Relaxed surfaces of Zr2TaRu5B2 (P4/mbm)

Miller indices refer to the conventional cell with roughly a = 9.5 Å, c = 3.1 Å. A slab's termination, or an adsorbate's site, needn't be the most stable one. Unless it was free, the lattice is the bulk crystal's, which may come from another functional.

A (110) slab (8 B, 20 Ru, 4 Ta and 8 Zr atoms), relaxed in r2SCAN with the first 21 atoms held:
40
Lattice="3.0929 0 0 0 13.3602 0 0 0 28.3602" pbc="T T F"
Ru 1.546 12.183 6.439
B 0 3.376 6.76
Ru 1.546 1.985 7.183
Ru 1.546 4.741 7.325
Zr 0 10.189 7.305
Ta 0 0.008 8.084
Ta 0 6.685 8.167
Ru 1.546 8.618 9.101
Zr 0 3.318 9.242
Ru 1.546 11.451 9.203
B 0 10.02 9.901
Ru 1.546 0.985 10.106
Ru 1.546 5.696 10.106
B 0 1.723 11.518
Ru 1.546 3.34 11.518
B 0 4.957 11.518
Zr 0 7.675 11.518
Ru 1.546 10.02 11.518
Zr 0 12.366 11.518
Ru 1.546 0.985 12.93
Ru 1.546 5.696 12.93
B 0 10 13.134
Zr 0 3.351 13.862
Ru 1.546 8.599 13.856
Ru 1.546 11.417 13.894
Ta 0 6.675 14.848
Ta 0 13.337 14.838
Ru 1.546 4.741 15.844
Zr 0 9.944 15.831
Ru 1.546 1.935 15.855
B 0 3.367 16.705
Ru 1.546 7.691 16.739
Ru 1.546 12.448 16.91
B 0 11.422 17.917
Zr 0 1.099 18.024
Zr 0 5.701 18.079
Ru 1.546 3.328 18.234
Ru 1.546 9.987 18.203
B 0 8.315 18.29
Ru 1.546 7.463 19.428

A (110) slab (8 B, 20 Ru, 4 Ta and 8 Zr atoms), relaxed in r2SCAN with the first 21 atoms held:
40
Lattice="3.0929 0 0 0 13.3602 0 0 0 28.3602" pbc="T T F"
Ru 1.546 7.48 6.424
Ru 1.546 3.336 7.633
B 0 8.33 7.565
Ru 1.546 10.01 7.635
Zr 0 1.119 7.82
Zr 0 5.722 7.783
B 0 11.447 7.906
Ru 1.546 12.464 8.935
Ru 1.546 7.717 9.114
B 0 3.378 9.16
Ru 1.546 1.928 10.018
Ru 1.546 4.752 10.018
Zr 0 10.02 10.008
Ta 0 0 11.002
Ta 0 6.68 11.002
Zr 0 3.34 11.997
Ru 1.546 8.608 11.987
Ru 1.546 11.432 11.987
B 0 10.02 12.725
Ru 1.546 0.985 12.93
Ru 1.546 5.696 12.93
Ru 1.546 3.347 14.338
B 0 4.967 14.325
Zr 0 7.675 14.326
Ru 1.546 10.013 14.339
Zr 0 12.381 14.346
B 0 1.716 14.369
Ru 1.546 0.984 15.774
Ru 1.546 5.73 15.778
B 0 10.013 15.924
Zr 0 3.334 16.62
Ru 1.546 11.453 16.65
Ru 1.546 8.625 16.756
Ta 0 6.698 17.702
Ta 0 0.005 17.789
Ru 1.546 4.746 18.543
Zr 0 10.185 18.537
Ru 1.546 1.992 18.675
B 0 3.382 19.102
Ru 1.546 12.174 19.424

A (110) slab with CO added as an adsorbate (16 B, 1 C, 1 O, 40 Ru, 8 Ta and 16 Zr atoms), relaxed in r2SCAN with the first 42 atoms held:
82
Lattice="6.1859 0 0 0 13.3602 0 0 0 28.3602" pbc="T T F"
Ru 1.546 7.48 6.424
Ru 4.639 7.48 6.424
Ru 1.546 3.336 7.633
Ru 4.639 3.336 7.633
B 0 8.33 7.565
B 3.093 8.33 7.565
Ru 1.546 10.01 7.635
Ru 4.639 10.01 7.635
Zr 0 1.119 7.82
Zr 3.093 1.119 7.82
Zr 0 5.722 7.783
Zr 3.093 5.722 7.783
B 0 11.447 7.906
B 3.093 11.447 7.906
Ru 1.546 12.464 8.935
Ru 4.639 12.464 8.935
Ru 1.546 7.717 9.114
Ru 4.639 7.717 9.114
B 0 3.378 9.16
B 3.093 3.378 9.16
Ru 1.546 1.928 10.018
Ru 4.639 1.928 10.018
Ru 1.546 4.752 10.018
Ru 4.639 4.752 10.018
Zr 0 10.02 10.008
Zr 3.093 10.02 10.008
Ta 0 0 11.002
Ta 3.093 0 11.002
Ta 0 6.68 11.002
Ta 3.093 6.68 11.002
Zr 0 3.34 11.997
Zr 3.093 3.34 11.997
Ru 1.546 8.608 11.987
Ru 4.639 8.608 11.987
Ru 1.546 11.432 11.987
Ru 4.639 11.432 11.987
B 0 10.02 12.725
B 3.093 10.02 12.725
Ru 1.546 0.985 12.93
Ru 4.639 0.985 12.93
Ru 1.546 5.696 12.93
Ru 4.639 5.696 12.93
Ru 1.545 3.349 14.334
Ru 4.639 3.345 14.329
Zr 3.091 7.658 14.344
Zr 6.184 7.659 14.346
Ru 1.549 10.04 14.307
Ru 4.64 10.019 14.321
B 3.092 1.726 14.377
B 6.184 1.724 14.377
B 3.099 4.994 14.389
B 6.183 4.996 14.39
Zr 3.094 12.382 14.352
Zr 6.185 12.38 14.355
Ru 1.543 0.978 15.778
Ru 4.635 0.981 15.777
Ru 1.542 5.73 15.799
Ru 4.634 5.719 15.785
B -0.001 10.019 15.913
B 3.099 10.026 15.922
Zr 3.092 3.34 16.615
Zr 6.179 3.34 16.617
Ru 1.564 8.598 16.584
Ru 1.542 11.432 16.646
Ru 4.628 11.437 16.634
Ru 4.646 8.586 16.688
Ta 0.033 6.758 17.84
Ta 3.093 13.31 17.785
Ta 6.175 13.317 17.788
Ta 3.08 6.78 17.934
Ru 1.541 4.673 18.509
Ru 4.633 4.711 18.538
Zr 0.004 10.085 18.525
Zr 3.042 10.018 18.586
Ru 1.542 1.933 18.708
Ru 4.634 1.951 18.697
C 1.388 8.22 18.776
B 3.093 3.336 19.091
B 6.178 3.332 19.09
Ru 4.626 12.147 19.419
Ru 1.539 12.171 19.411
O 2.642 8.066 19.479

A (110) slab with CO added as an adsorbate (16 B, 1 C, 1 O, 40 Ru, 8 Ta and 16 Zr atoms), relaxed in r2SCAN with the first 42 atoms held:
82
Lattice="6.1859 0 0 0 13.3602 0 0 0 28.3602" pbc="T T F"
Ru 1.546 12.183 6.439
Ru 4.639 12.183 6.439
B 0 3.376 6.76
B 3.093 3.376 6.76
Ru 1.546 1.985 7.183
Ru 4.639 1.985 7.183
Ru 1.546 4.741 7.325
Ru 4.639 4.741 7.325
Zr 0 10.189 7.305
Zr 3.093 10.189 7.305
Ta 0 0.008 8.084
Ta 3.093 0.008 8.084
Ta 0 6.685 8.167
Ta 3.093 6.685 8.167
Ru 1.546 8.618 9.101
Ru 4.639 8.618 9.101
Zr 0 3.318 9.242
Zr 3.093 3.318 9.242
Ru 1.546 11.451 9.203
Ru 4.639 11.451 9.203
B 0 10.02 9.901
B 3.093 10.02 9.901
Ru 1.546 0.985 10.106
Ru 4.639 0.985 10.106
Ru 1.546 5.696 10.106
Ru 4.639 5.696 10.106
B 0 1.723 11.518
B 3.093 1.723 11.518
Ru 1.546 3.34 11.518
Ru 4.639 3.34 11.518
B 0 4.957 11.518
B 3.093 4.957 11.518
Zr 0 7.675 11.518
Zr 3.093 7.675 11.518
Ru 1.546 10.02 11.518
Ru 4.639 10.02 11.518
Zr 0 12.366 11.518
Zr 3.093 12.366 11.518
Ru 1.546 0.985 12.93
Ru 4.639 0.985 12.93
Ru 1.546 5.696 12.93
Ru 4.639 5.696 12.93
B 0 9.995 13.132
B 3.093 9.996 13.131
Zr 0.002 3.353 13.864
Zr 3.09 3.353 13.863
Ru 1.547 8.596 13.857
Ru 4.639 8.596 13.857
Ru 1.546 11.414 13.892
Ru 4.64 11.415 13.892
Ta 0.001 6.671 14.849
Ta 3.092 6.67 14.849
Ta 0.001 13.332 14.826
Ta 3.092 13.332 14.827
Zr 0 9.941 15.829
Zr 3.093 9.941 15.829
Ru 1.547 1.93 15.862
Ru 4.639 1.93 15.859
Ru 1.546 4.735 15.866
Ru 4.64 4.747 15.859
B 3.108 3.361 16.687
B 6.171 3.361 16.688
Ru 1.546 7.687 16.741
Ru 4.639 7.694 16.74
Ru 4.64 12.443 16.899
Ru 1.546 12.452 16.908
B 0.001 11.425 17.913
B 3.091 11.425 17.912
Zr 3.1 1.083 18.012
Zr 6.178 1.083 18.011
Zr -0.001 5.708 18.103
Zr 3.093 5.708 18.103
Ru 4.639 3.333 18.236
Ru 1.547 9.991 18.196
Ru 4.639 9.996 18.201
Ru 1.547 3.317 18.3
B 3.099 8.321 18.273
B 6.179 8.321 18.273
Ru 1.546 7.513 19.437
Ru 4.639 7.472 19.427
C 1.547 3.388 20.187
O 1.547 3.409 21.347
